Relaxed crystal structures

Y4Ni3Zn (Pmm2), relaxed in r2SCAN:
{"group": "Pmm2", "cell": {"a": 3.762, "b": 4.32, "c": 10.242}, "sites": [["Y", "1a", 0, 0, 0], ["Y", "1b", 0, 0.5, 0.2935], ["Y", "1c", 0.5, 0, 0.5059], ["Y", "1d", 0.5, 0.5, 0.7726], ["Ni", "1a", 0, 0, 0.7091], ["Ni", "1b", 0, 0.5, 0.5716], ["Ni", "1c", 0.5, 0, 0.2108], ["Zn", "1d", 0.5, 0.5, 0.0751]]}

Y2NiZn16 (R3m), relaxed in r2SCAN:
{"group": "R3m", "cell": {"a": 8.803, "c": 12.932}, "sites": [["Y", "3a", 0, 0, 0], ["Y", "3a", 0, 0, 0.3311], ["Ni", "3a", 0, 0, 0.5645], ["Zn", "3a", 0, 0, 0.7595], ["Zn", "9b", 0.1617, 0.8383, 0.4956], ["Zn", "9b", 0.1652, 0.8348, 0.1493], ["Zn", "9b", 0.1709, 0.8291, 0.8442], ["Zn", "18c", 0.0442, 0.3773, 0.3284]]}
